Relaxed structures from a DFT study of Ti at the Σ5 (001) twist grain boundary in bcc Mo

They can include metastable forms and reference structures, such as a clean host or a free molecule. Learned potentials proposed many of the starting structures, and made any amorphous part.

A periodic cell (Mo163Ti), relaxed in r2SCAN with the first 32 atoms held:
164
Lattice="9.9636 0 0 0 9.9636 0 -1.9842 1.9842 26.1971" pbc="T T T"
Mo 8.542 0.077 0
Mo 5.398 1.915 0
Mo 3.56 5.059 0
Mo 0.416 6.897 0
Mo 2.547 2.244 0.391
Mo 6.412 4.729 0.389
Mo 7.529 7.226 0.391
Mo 1.431 9.711 0.389
Mo 3.637 0.346 1.726
Mo 0.344 1.646 1.73
Mo 8.619 5.328 1.726
Mo 5.326 6.629 1.73
Mo 7.367 2.426 1.924
Mo 4.48 3.487 1.946
Mo 1.596 4.55 1.923
Mo 2.384 7.408 1.924
Mo 9.462 8.469 1.946
Mo 6.578 9.532 1.923
Mo 4.986 2.981 24.251
Mo 1.066 5.079 24.274
Mo 3.925 5.868 24.273
Mo 0.004 7.963 24.251
Mo 6.049 10.062 24.274
Mo -1.057 10.85 24.273
Mo 1.845 2.138 24.471
Mo -1.837 3.827 24.467
Mo 6.827 7.12 24.471
Mo 3.145 8.81 24.467
Mo 6.228 4.914 25.808
Mo -1.239 6.03 25.807
Mo 1.246 9.896 25.808
Mo 3.743 11.012 25.807
Mo 8.487 0.495 3.419
Mo 5.457 1.498 3.413
Mo 2.484 2.453 3.401
Mo 9.463 3.486 3.41
Mo 6.479 4.521 3.397
Mo 3.505 5.476 3.417
Mo 0.474 6.479 3.413
Mo 7.466 7.435 3.399
Mo 4.481 8.468 3.408
Mo 1.497 9.505 3.395
Mo 3.487 0.487 4.945
Mo 0.494 1.505 4.944
Mo 8.47 5.468 4.945
Mo 5.476 6.485 4.941
Mo 7.468 2.49 4.986
Mo 4.484 3.485 5
Mo 1.498 4.482 4.992
Mo 2.486 7.47 4.982
Mo 9.466 8.468 5
Mo 6.48 9.465 4.992
Mo -0.495 3.484 6.545
Mo 6.474 4.486 6.541
Mo 7.471 7.473 6.545
Mo 4.486 8.468 6.543
Mo 1.491 9.469 6.538
Mo 5.477 1.495 6.552
Mo 2.491 2.489 6.55
Mo 3.489 5.475 6.554
Mo 0.494 6.476 6.551
Mo 8.47 10.458 6.557
Mo 0.498 1.494 8.1
Mo 7.476 2.486 8.112
Mo 8.462 5.477 8.102
Mo 5.475 6.477 8.087
Mo 2.493 7.471 8.099
Mo 6.473 9.471 8.148
Mo 3.483 10.46 8.102
Mo 4.487 3.474 8.154
Mo 1.494 4.49 8.15
Mo -0.498 8.457 8.152
Mo 5.486 1.495 9.689
Mo 2.502 2.523 9.704
Mo -0.474 3.482 9.685
Mo 6.458 4.491 9.679
Mo 3.479 5.434 9.696
Mo 0.498 6.476 9.684
Mo 7.479 7.508 9.689
Mo 4.5 8.465 9.683
Mo 1.473 9.472 9.67
Mo 8.461 10.42 9.706
Mo 5.482 6.462 11.129
Mo 2.548 7.515 11.13
Mo 0.501 1.484 11.158
Mo 7.584 2.568 11.177
Mo 8.373 5.402 11.176
Mo 3.386 10.402 11.176
Mo 4.649 3.332 11.372
Mo 1.335 4.627 11.372
Mo -0.346 8.315 11.367
Mo 6.333 9.61 11.365
Mo 2.443 2.746 12.711
Mo 3.552 5.249 12.708
Mo 7.421 7.724 12.691
Mo 8.536 10.215 12.713
Mo -0.391 3.051 13.116
Ti 4.57 8.046 13.101
Mo 1.474 9.858 13.059
Mo 6.347 4.975 13.16
Mo 6.743 2.055 13.475
Mo -0.746 5.927 13.478
Mo 1.775 7.038 13.482
Mo 4.239 10.907 13.496
Mo 4.846 3.126 14.834
Mo 1.133 4.832 14.826
Mo -0.142 8.119 14.827
Mo 6.122 9.827 14.832
Mo 1.928 1.897 15.022
Mo 7.969 3.985 15.029
Mo 6.923 6.874 15.02
Mo -0.917 11.064 15.016
Mo 4.03 6.033 15.064
Mo 2.978 8.968 15.065
Mo 6.94 1.983 16.49
Mo 0 3.01 16.509
Mo 2.993 3.983 16.504
Mo 5.99 4.957 16.523
Mo -0.96 5.984 16.495
Mo 1.955 6.965 16.503
Mo 4.982 7.984 16.511
Mo 7.977 8.969 16.502
Mo 1.01 9.942 16.516
Mo 4.026 10.962 16.509
Mo 4.975 2.987 18.045
Mo 1.009 4.978 18.047
Mo -0.008 7.971 18.042
Mo 5.988 9.958 18.049
Mo 1.995 1.983 18.096
Mo 7.975 3.983 18.095
Mo 3.99 5.977 18.098
Mo 6.978 6.967 18.095
Mo 2.993 8.96 18.11
Mo -0.995 10.96 18.085
Mo 6.976 1.99 19.638
Mo 2.994 3.978 19.643
Mo -0.994 5.975 19.646
Mo 1.992 6.973 19.642
Mo 7.976 8.961 19.644
Mo 0.003 2.988 19.651
Mo 5.986 4.974 19.659
Mo 4.986 7.969 19.654
Mo 1.004 9.958 19.656
Mo 3.991 10.956 19.651
Mo 4.987 2.984 21.197
Mo 0.999 4.982 21.204
Mo 3.988 5.969 21.214
Mo 0.003 7.967 21.196
Mo 5.983 9.964 21.204
Mo -0.993 10.951 21.21
Mo 1.986 1.989 21.252
Mo 7.986 3.977 21.253
Mo 6.969 6.97 21.252
Mo 3.003 8.96 21.257
Mo 6.977 2.007 22.778
Mo 0.005 2.983 22.788
Mo 2.996 3.958 22.784
Mo 6.021 4.98 22.802
Mo -1.029 5.967 22.796
Mo 1.994 6.989 22.78
Mo 4.986 7.965 22.79
Mo 7.979 8.94 22.784
Mo 1.038 9.962 22.8
Mo 3.952 10.949 22.798

A periodic cell (Mo163Ti), relaxed in r2SCAN with the first 32 atoms held:
164
Lattice="9.9636 0 0 0 9.9636 0 -1.9842 1.9842 26.1971" pbc="T T T"
Mo 8.542 0.077 0
Mo 5.398 1.915 0
Mo 3.56 5.059 0
Mo 0.416 6.897 0
Mo 2.547 2.244 0.391
Mo 6.412 4.729 0.389
Mo 7.529 7.226 0.391
Mo 1.431 9.711 0.389
Mo 3.637 0.346 1.726
Mo 0.344 1.646 1.73
Mo 8.619 5.328 1.726
Mo 5.326 6.629 1.73
Mo 7.367 2.426 1.924
Mo 4.48 3.487 1.946
Mo 1.596 4.55 1.923
Mo 2.384 7.408 1.924
Mo 9.462 8.469 1.946
Mo 6.578 9.532 1.923
Mo 4.986 2.981 24.251
Mo 1.066 5.079 24.274
Mo 3.925 5.868 24.273
Mo 0.004 7.963 24.251
Mo 6.049 10.062 24.274
Mo -1.057 10.85 24.273
Mo 1.845 2.138 24.471
Mo -1.837 3.827 24.467
Mo 6.827 7.12 24.471
Mo 3.145 8.81 24.467
Mo 6.228 4.914 25.808
Mo -1.239 6.03 25.807
Mo 1.246 9.896 25.808
Mo 3.743 11.012 25.807
Mo 8.487 0.495 3.417
Mo 5.457 1.498 3.413
Mo 2.484 2.453 3.399
Mo 9.463 3.486 3.41
Mo 6.479 4.522 3.396
Mo 3.505 5.477 3.419
Mo 0.474 6.479 3.413
Mo 7.465 7.435 3.401
Mo 4.481 8.468 3.408
Mo 1.497 9.503 3.395
Mo 3.487 0.489 4.942
Mo 0.493 1.506 4.942
Mo 8.469 5.47 4.946
Mo 5.475 6.486 4.944
Mo 7.467 2.492 4.984
Mo 4.484 3.487 5
Mo 1.498 4.484 4.992
Mo 2.486 7.472 4.985
Mo 9.465 8.467 4.999
Mo 6.48 9.464 4.992
Mo 2.49 2.491 6.546
Mo 9.465 3.486 6.546
Mo 6.472 4.488 6.54
Mo 7.472 7.472 6.549
Mo 4.485 8.468 6.543
Mo 1.49 9.468 6.538
Mo 5.477 1.495 6.551
Mo 3.488 5.477 6.558
Mo 0.493 6.476 6.552
Mo 8.471 10.456 6.553
Mo 0.498 1.494 8.088
Mo 7.476 2.492 8.109
Mo 8.463 5.483 8.105
Mo 5.475 6.477 8.1
Mo 2.492 7.473 8.109
Mo 3.482 10.462 8.092
Mo 4.485 3.477 8.152
Mo 1.491 4.493 8.152
Mo -0.495 8.46 8.15
Mo 6.476 9.474 8.15
Mo 5.481 1.494 9.684
Mo 2.5 2.532 9.691
Mo -0.478 3.477 9.684
Mo 6.454 4.487 9.68
Mo 3.476 5.443 9.707
Mo 0.493 6.474 9.689
Mo 7.481 7.51 9.703
Mo 4.506 8.46 9.675
Mo 1.479 9.467 9.677
Mo 8.463 10.422 9.693
Mo 0.499 1.506 11.129
Mo 3.43 10.415 11.132
Mo 7.57 2.564 11.174
Mo 8.358 5.398 11.18
Mo 5.479 6.483 11.159
Mo 2.592 7.528 11.174
Mo 4.645 3.341 11.369
Mo 1.332 4.635 11.375
Mo -0.354 8.32 11.361
Mo 6.326 9.615 11.37
Mo 2.43 2.716 12.705
Mo 3.539 5.221 12.714
Mo 7.409 7.715 12.712
Mo 8.525 10.205 12.693
Mo 6.373 4.916 13.121
Mo 4.506 8.076 13.053
Ti 1.412 9.881 13.103
Mo -0.365 2.993 13.155
Mo 6.732 2.039 13.475
Mo -0.758 5.912 13.477
Mo 1.748 7.022 13.494
Mo 4.21 10.892 13.485
Mo 4.854 3.13 14.831
Mo 1.14 4.836 14.829
Mo -0.136 8.1 14.837
Mo 6.127 9.808 14.823
Mo 7.98 3.98 15.029
Mo 4.057 6.066 15.024
Mo 6.903 6.863 15.016
Mo -0.937 11.052 15.02
Mo 1.955 1.931 15.063
Mo 3.006 8.962 15.065
Mo 6.946 1.979 16.491
Mo -0.004 3.006 16.518
Mo 2.993 3.98 16.504
Mo 5.985 4.955 16.514
Mo -0.956 5.98 16.494
Mo 1.959 6.965 16.504
Mo 4.976 7.986 16.511
Mo 7.973 8.958 16.503
Mo 1.004 9.943 16.516
Mo 4.03 10.963 16.507
Mo 4.976 2.985 18.044
Mo 1.01 4.977 18.048
Mo -0.005 7.969 18.046
Mo 5.992 9.956 18.045
Mo 1.996 1.983 18.105
Mo 7.974 3.977 18.095
Mo 3.992 5.977 18.088
Mo 6.982 6.963 18.092
Mo 2.993 8.964 18.11
Mo -0.991 10.956 18.087
Mo 6.977 1.989 19.637
Mo 2.993 3.978 19.643
Mo -0.993 5.973 19.647
Mo 1.992 6.971 19.643
Mo 7.975 8.958 19.644
Mo 0.003 2.986 19.653
Mo 5.987 4.973 19.657
Mo 4.986 7.966 19.65
Mo 1.003 9.955 19.659
Mo 3.99 10.954 19.651
Mo 4.987 2.984 21.196
Mo 1 4.981 21.204
Mo 3.99 5.968 21.212
Mo 0.004 7.965 21.197
Mo 5.984 9.963 21.204
Mo -0.993 10.951 21.211
Mo 1.988 1.988 21.254
Mo 7.986 3.977 21.253
Mo 6.97 6.97 21.25
Mo 3.006 8.958 21.257
Mo 6.976 2.006 22.778
Mo 0.004 2.983 22.789
Mo 2.997 3.958 22.784
Mo 6.02 4.98 22.8
Mo -1.03 5.966 22.796
Mo 1.994 6.988 22.78
Mo 4.986 7.965 22.788
Mo 7.978 8.939 22.784
Mo 1.039 9.962 22.802
Mo 3.953 10.949 22.798

A periodic cell (Mo163Ti), relaxed in r2SCAN with the first 32 atoms held:
164
Lattice="9.9636 0 0 0 9.9636 0 -1.9842 1.9842 26.1971" pbc="T T T"
Mo 8.542 0.077 0
Mo 5.398 1.915 0
Mo 3.56 5.059 0
Mo 0.416 6.897 0
Mo 2.547 2.244 0.391
Mo 6.412 4.729 0.389
Mo 7.529 7.226 0.391
Mo 1.431 9.711 0.389
Mo 3.637 0.346 1.726
Mo 0.344 1.646 1.73
Mo 8.619 5.328 1.726
Mo 5.326 6.629 1.73
Mo 7.367 2.426 1.924
Mo 4.48 3.487 1.946
Mo 1.596 4.55 1.923
Mo 2.384 7.408 1.924
Mo 9.462 8.469 1.946
Mo 6.578 9.532 1.923
Mo 4.986 2.981 24.251
Mo 1.066 5.079 24.274
Mo 3.925 5.868 24.273
Mo 0.004 7.963 24.251
Mo 6.049 10.062 24.274
Mo -1.057 10.85 24.273
Mo 1.845 2.138 24.471
Mo -1.837 3.827 24.467
Mo 6.827 7.12 24.471
Mo 3.145 8.81 24.467
Mo 6.228 4.914 25.808
Mo -1.239 6.03 25.807
Mo 1.246 9.896 25.808
Mo 3.743 11.012 25.807
Mo 8.488 0.494 3.417
Mo 5.457 1.497 3.411
Mo 2.483 2.452 3.397
Mo 9.464 3.486 3.409
Mo 6.481 4.522 3.394
Mo 3.506 5.477 3.415
Mo 0.476 6.479 3.412
Mo 7.468 7.434 3.398
Mo 4.482 8.468 3.408
Mo 1.497 9.504 3.395
Mo 3.487 0.487 4.944
Mo 0.494 1.504 4.948
Mo 8.469 5.471 4.949
Mo 5.476 6.487 4.943
Mo 7.469 2.491 4.986
Mo 4.484 3.486 4.998
Mo 1.498 4.483 4.992
Mo 2.486 7.471 4.987
Mo 9.466 8.468 5.001
Mo 6.481 9.466 4.995
Mo 5.475 1.495 6.541
Mo 2.49 2.491 6.538
Mo -0.496 3.486 6.547
Mo 6.474 4.484 6.533
Mo 3.493 5.476 6.547
Mo 7.473 7.47 6.549
Mo 4.486 8.468 6.545
Mo 1.491 9.47 6.54
Mo 0.497 6.476 6.553
Mo 8.469 10.456 6.556
Mo 0.503 1.496 8.102
Mo 7.481 2.492 8.108
Mo 1.49 4.491 8.147
Mo 8.46 5.478 8.111
Mo 5.48 6.481 8.091
Mo 2.496 7.464 8.113
Mo 3.479 10.459 8.099
Mo 4.482 3.477 8.161
Mo -0.496 8.457 8.157
Mo 6.473 9.482 8.156
Mo 5.494 1.48 9.659
Mo 2.487 2.514 9.679
Mo -0.468 3.483 9.687
Mo 6.468 4.488 9.663
Mo 3.481 5.448 9.688
Mo 0.498 6.47 9.695
Mo 7.479 7.518 9.701
Mo 4.507 8.466 9.682
Mo 1.478 9.459 9.681
Mo 8.475 10.421 9.707
Mo 5.472 6.467 11.141
Mo 0.5 1.49 11.156
Mo 7.589 2.567 11.179
Mo 8.361 5.411 11.174
Mo 2.602 7.54 11.169
Mo 3.384 10.407 11.178
Ti 4.673 3.29 11.391
Mo 1.372 4.619 11.355
Mo -0.339 8.31 11.369
Mo 6.304 9.646 11.387
Mo 2.428 2.727 12.726
Mo 3.551 5.226 12.726
Mo 7.403 7.737 12.697
Mo 8.537 10.209 12.704
Mo -0.4 3.072 13.104
Mo 4.587 8.021 13.113
Mo 1.424 9.869 13.091
Mo 6.346 4.959 13.155
Mo 6.756 2.042 13.49
Mo -0.759 5.922 13.469
Mo 1.755 7.026 13.467
Mo 4.219 10.889 13.501
Mo 4.855 3.116 14.832
Mo 1.127 4.848 14.839
Mo -0.142 8.106 14.832
Mo 6.129 9.814 14.835
Mo 1.924 1.891 15.028
Mo 7.969 3.984 15.037
Mo 4.043 6.074 15.03
Mo 6.917 6.87 15.019
Mo 2.992 8.96 15.042
Mo -0.926 11.058 15.019
Mo 6.942 1.986 16.503
Mo -0.005 3.008 16.51
Mo 2.99 3.98 16.496
Mo 5.982 4.957 16.52
Mo -0.96 5.978 16.499
Mo 1.957 6.967 16.496
Mo 4.982 7.989 16.511
Mo 7.974 8.964 16.504
Mo 1.002 9.937 16.511
Mo 4.023 10.958 16.506
Mo 4.973 2.987 18.044
Mo 1.007 4.976 18.05
Mo -0.007 7.969 18.045
Mo 5.991 9.958 18.049
Mo 1.995 1.984 18.093
Mo 7.973 3.98 18.1
Mo 3.988 5.976 18.086
Mo 6.977 6.965 18.093
Mo 2.991 8.962 18.1
Mo -0.992 10.958 18.085
Mo 6.974 1.99 19.641
Mo 2.992 3.977 19.642
Mo -0.994 5.973 19.648
Mo 1.993 6.971 19.64
Mo 7.975 8.96 19.645
Mo 3.989 10.955 19.65
Mo 0.003 2.986 19.651
Mo 5.984 4.974 19.658
Mo 4.985 7.968 19.651
Mo 1.003 9.956 19.655
Mo 4.985 2.984 21.196
Mo 1 4.981 21.204
Mo 3.988 5.969 21.21
Mo 0.004 7.966 21.196
Mo 5.982 9.963 21.204
Mo -0.994 10.95 21.21
Mo 1.986 1.988 21.25
Mo 7.986 3.976 21.253
Mo 6.969 6.97 21.25
Mo 3.003 8.959 21.253
Mo 6.976 2.007 22.779
Mo 0.004 2.983 22.788
Mo 2.996 3.958 22.784
Mo 6.021 4.98 22.801
Mo -1.03 5.967 22.797
Mo 1.994 6.988 22.78
Mo 4.986 7.964 22.789
Mo 7.978 8.94 22.785
Mo 1.039 9.961 22.8
Mo 3.952 10.948 22.797

A periodic cell (Mo163Ti), relaxed in r2SCAN with the first 32 atoms held:
164
Lattice="9.9636 0 0 0 9.9636 0 -1.9842 1.9842 26.1971" pbc="T T T"
Mo 8.542 0.077 0
Mo 5.398 1.915 0
Mo 3.56 5.059 0
Mo 0.416 6.897 0
Mo 2.547 2.244 0.391
Mo 6.412 4.729 0.389
Mo 7.529 7.226 0.391
Mo 1.431 9.711 0.389
Mo 3.637 0.346 1.726
Mo 0.344 1.646 1.73
Mo 8.619 5.328 1.726
Mo 5.326 6.629 1.73
Mo 7.367 2.426 1.924
Mo 4.48 3.487 1.946
Mo 1.596 4.55 1.923
Mo 2.384 7.408 1.924
Mo 9.462 8.469 1.946
Mo 6.578 9.532 1.923
Mo 4.986 2.981 24.251
Mo 1.066 5.079 24.274
Mo 3.925 5.868 24.273
Mo 0.004 7.963 24.251
Mo 6.049 10.062 24.274
Mo -1.057 10.85 24.273
Mo 1.845 2.138 24.471
Mo -1.837 3.827 24.467
Mo 6.827 7.12 24.471
Mo 3.145 8.81 24.467
Mo 6.228 4.914 25.808
Mo -1.239 6.03 25.807
Mo 1.246 9.896 25.808
Mo 3.743 11.012 25.807
Mo 8.488 0.496 3.415
Mo 5.455 1.498 3.411
Mo 2.483 2.455 3.399
Mo 9.464 3.487 3.408
Mo 6.48 4.522 3.395
Mo 3.505 5.478 3.417
Mo 0.474 6.479 3.412
Mo 7.466 7.434 3.397
Mo 4.481 8.468 3.408
Mo 1.497 9.504 3.396
Mo 3.487 0.488 4.946
Mo 0.493 1.505 4.947
Mo 8.47 5.471 4.947
Mo 5.476 6.485 4.944
Mo 7.468 2.491 4.984
Mo 4.482 3.485 5.002
Mo 1.498 4.483 4.993
Mo 2.488 7.471 4.988
Mo 9.467 8.468 4.999
Mo 6.48 9.464 4.991
Mo 5.477 1.494 6.541
Mo 2.492 2.492 6.548
Mo -0.496 3.485 6.545
Mo 6.472 4.486 6.54
Mo 7.469 7.473 6.54
Mo 4.485 8.47 6.538
Mo 1.491 9.469 6.542
Mo 8.471 10.457 6.545
Mo 3.488 5.478 6.557
Mo 0.492 6.477 6.552
Mo 0.489 1.494 8.102
Mo 7.479 2.493 8.106
Mo 8.461 5.487 8.106
Mo 5.476 6.472 8.091
Mo 2.498 7.474 8.117
Mo -0.492 8.458 8.149
Mo 3.476 10.46 8.102
Mo 4.488 3.468 8.158
Mo 1.493 4.492 8.155
Mo 6.479 9.473 8.159
Mo 5.467 1.509 9.659
Mo 2.486 2.529 9.703
Mo -0.48 3.492 9.686
Mo 6.455 4.486 9.677
Mo 3.481 5.432 9.706
Mo 0.498 6.482 9.694
Mo 7.48 7.502 9.685
Mo 4.493 8.463 9.668
Mo 1.467 9.468 9.682
Mo 8.474 10.435 9.682
Mo 5.49 6.484 11.14
Mo 0.499 1.497 11.156
Mo 7.577 2.542 11.176
Mo 8.358 5.409 11.171
Mo 2.599 7.537 11.171
Mo 3.372 10.381 11.182
Mo 4.66 3.303 11.384
Mo 1.335 4.641 11.373
Mo -0.372 8.33 11.352
Ti 6.288 9.661 11.395
Mo 2.427 2.74 12.701
Mo 3.56 5.211 12.699
Mo 7.412 7.722 12.724
Mo 8.536 10.221 12.728
Mo -0.423 3.082 13.087
Mo 6.374 4.931 13.119
Mo 1.403 9.877 13.105
Mo 4.618 7.989 13.151
Mo 6.75 2.06 13.498
Mo -0.75 5.925 13.47
Mo 1.763 7.029 13.467
Mo 4.212 10.908 13.493
Mo 4.84 3.132 14.839
Mo 1.147 4.839 14.827
Mo -0.124 8.098 14.843
Mo 6.113 9.829 14.829
Mo 1.93 1.888 15.017
Mo 7.975 3.988 15.041
Mo 4.05 6.076 15.02
Mo 6.924 6.872 15.028
Mo 3 8.964 15.037
Mo -0.921 11.054 15.028
Mo 6.944 1.988 16.501
Mo 0.002 3.009 16.505
Mo 2.993 3.981 16.504
Mo 5.986 4.958 16.517
Mo -0.953 5.98 16.5
Mo 1.963 6.968 16.495
Mo 4.985 7.99 16.515
Mo 7.977 8.965 16.496
Mo 1.009 9.938 16.515
Mo 4.025 10.96 16.507
Mo 4.976 2.989 18.046
Mo 1.01 4.977 18.048
Mo -0.005 7.97 18.047
Mo 5.994 9.959 18.048
Mo 1.998 1.984 18.092
Mo 7.977 3.98 18.1
Mo 3.992 5.978 18.086
Mo 6.98 6.966 18.094
Mo 2.995 8.962 18.1
Mo -0.99 10.958 18.086
Mo 6.976 1.991 19.641
Mo 0.004 2.986 19.649
Mo 2.994 3.978 19.645
Mo -0.991 5.974 19.649
Mo 1.996 6.972 19.64
Mo 7.977 8.961 19.642
Mo 5.986 4.975 19.656
Mo 4.987 7.969 19.652
Mo 1.005 9.956 19.656
Mo 3.99 10.955 19.65
Mo 4.987 2.986 21.196
Mo 1.001 4.982 21.203
Mo 3.99 5.97 21.211
Mo 0.005 7.967 21.196
Mo 5.984 9.964 21.204
Mo -0.991 10.951 21.21
Mo 1.988 1.989 21.25
Mo 7.987 3.977 21.253
Mo 6.971 6.971 21.251
Mo 3.005 8.959 21.254
Mo 6.977 2.007 22.779
Mo 0.005 2.983 22.788
Mo 2.997 3.958 22.785
Mo 6.021 4.981 22.801
Mo -1.029 5.967 22.797
Mo 1.995 6.988 22.779
Mo 4.987 7.965 22.789
Mo 7.979 8.94 22.784
Mo 1.039 9.962 22.801
Mo 3.953 10.948 22.797

A periodic cell (Mo163Ti), relaxed in r2SCAN with the first 32 atoms held:
164
Lattice="9.9636 0 0 0 9.9636 0 -1.9842 1.9842 26.1971" pbc="T T T"
Mo 8.542 0.077 0
Mo 5.398 1.915 0
Mo 3.56 5.059 0
Mo 0.416 6.897 0
Mo 2.547 2.244 0.391
Mo 6.412 4.729 0.389
Mo 7.529 7.226 0.391
Mo 1.431 9.711 0.389
Mo 3.637 0.346 1.726
Mo 0.344 1.646 1.73
Mo 8.619 5.328 1.726
Mo 5.326 6.629 1.73
Mo 7.367 2.426 1.924
Mo 4.48 3.487 1.946
Mo 1.596 4.55 1.923
Mo 2.384 7.408 1.924
Mo 9.462 8.469 1.946
Mo 6.578 9.532 1.923
Mo 4.986 2.981 24.251
Mo 1.066 5.079 24.274
Mo 3.925 5.868 24.273
Mo 0.004 7.963 24.251
Mo 6.049 10.062 24.274
Mo -1.057 10.85 24.273
Mo 1.845 2.138 24.471
Mo -1.837 3.827 24.467
Mo 6.827 7.12 24.471
Mo 3.145 8.81 24.467
Mo 6.228 4.914 25.808
Mo -1.239 6.03 25.807
Mo 1.246 9.896 25.808
Mo 3.743 11.012 25.807
Mo 8.488 0.495 3.419
Mo 5.457 1.498 3.416
Mo 2.483 2.453 3.402
Mo 9.462 3.486 3.414
Mo 6.479 4.522 3.397
Mo 3.506 5.476 3.422
Mo 0.475 6.48 3.414
Mo 7.465 7.437 3.404
Mo 4.481 8.468 3.411
Mo 1.499 9.504 3.399
Mo 3.489 0.491 4.943
Mo 0.494 1.504 4.948
Mo 8.469 5.468 4.947
Mo 5.476 6.486 4.948
Mo 7.468 2.488 4.984
Mo 4.487 3.486 4.996
Mo 1.501 4.482 4.993
Mo 2.487 7.476 4.987
Mo 9.463 8.469 5.001
Mo 6.478 9.465 4.989
Mo 2.487 2.49 6.548
Mo 6.473 4.489 6.542
Mo 4.486 8.465 6.547
Mo 1.496 9.469 6.545
Mo 5.476 1.494 6.57
Mo 9.463 3.486 6.55
Mo 3.491 5.471 6.559
Mo 0.495 6.476 6.556
Mo 7.471 7.478 6.552
Mo 8.474 10.458 6.556
Mo 0.497 1.494 8.099
Mo 7.483 2.494 8.107
Mo 4.48 3.484 8.141
Mo 8.463 5.485 8.106
Mo 5.478 6.476 8.097
Mo 2.495 7.467 8.113
Mo 6.483 9.466 8.14
Mo 3.476 10.458 8.1
Mo 1.488 4.492 8.15
Mo -0.49 8.458 8.152
Ti 5.481 1.494 9.727
Mo 2.507 2.516 9.695
Mo -0.472 3.486 9.686
Mo 6.451 4.471 9.679
Mo 3.486 5.443 9.697
Mo 0.5 6.476 9.696
Mo 7.477 7.505 9.694
Mo 4.512 8.479 9.684
Mo 1.472 9.465 9.681
Mo 8.457 10.432 9.699
Mo 0.5 1.494 11.158
Mo 7.606 2.571 11.191
Mo 8.364 5.424 11.175
Mo 5.482 6.476 11.151
Mo 2.598 7.524 11.173
Mo 3.358 10.377 11.192
Mo 4.605 3.357 11.364
Mo 1.359 4.628 11.37
Mo -0.359 8.321 11.366
Mo 6.36 9.594 11.367
Mo 2.424 2.725 12.716
Mo 3.566 5.23 12.712
Mo 7.4 7.717 12.71
Mo 8.542 10.222 12.719
Mo -0.453 3.099 13.071
Mo 6.413 4.898 13.099
Mo 4.551 8.051 13.096
Mo 1.451 9.852 13.078
Mo 6.727 2.047 13.47
Mo -0.74 5.917 13.489
Mo 1.745 7.031 13.486
Mo 4.241 10.901 13.473
Mo 4.837 3.135 14.828
Mo 1.156 4.82 14.821
Mo -0.15 8.123 14.826
Mo 6.132 9.81 14.824
Mo 1.93 1.878 15.02
Mo 7.971 3.985 15.048
Mo 4.054 6.079 15.023
Mo 6.913 6.866 15.022
Mo 2.996 8.962 15.047
Mo -0.926 11.066 15.022
Mo 6.94 1.984 16.492
Mo 0.002 3.008 16.509
Mo 2.995 3.979 16.506
Mo 5.985 4.957 16.516
Mo -0.954 5.982 16.498
Mo 1.958 6.963 16.494
Mo 4.984 7.989 16.511
Mo 7.973 8.966 16.506
Mo 1.002 9.938 16.514
Mo 4.027 10.96 16.496
Mo 4.975 2.987 18.041
Mo 1.009 4.976 18.044
Mo -0.006 7.969 18.041
Mo 5.992 9.958 18.045
Mo 1.997 1.983 18.091
Mo 7.975 3.98 18.1
Mo 3.99 5.976 18.085
Mo 6.978 6.965 18.092
Mo 2.993 8.962 18.1
Mo -0.991 10.959 18.084
Mo 6.976 1.991 19.638
Mo 0.004 2.986 19.649
Mo 2.994 3.978 19.643
Mo -0.992 5.973 19.647
Mo 1.994 6.972 19.638
Mo 4.986 7.968 19.65
Mo 7.975 8.96 19.643
Mo 3.99 10.954 19.647
Mo 5.985 4.974 19.655
Mo 1.003 9.955 19.655
Mo 1.988 1.988 21.249
Mo 4.986 2.984 21.195
Mo 1 4.981 21.202
Mo 3.989 5.969 21.21
Mo 6.97 6.97 21.25
Mo 0.005 7.966 21.195
Mo 5.982 9.963 21.203
Mo -0.993 10.951 21.209
Mo 7.986 3.977 21.253
Mo 3.004 8.959 21.253
Mo 6.976 2.007 22.778
Mo 0.004 2.983 22.787
Mo 2.996 3.958 22.784
Mo 6.021 4.98 22.8
Mo -1.029 5.967 22.796
Mo 1.994 6.988 22.779
Mo 4.986 7.965 22.788
Mo 7.979 8.94 22.784
Mo 1.039 9.962 22.8
Mo 3.952 10.948 22.797
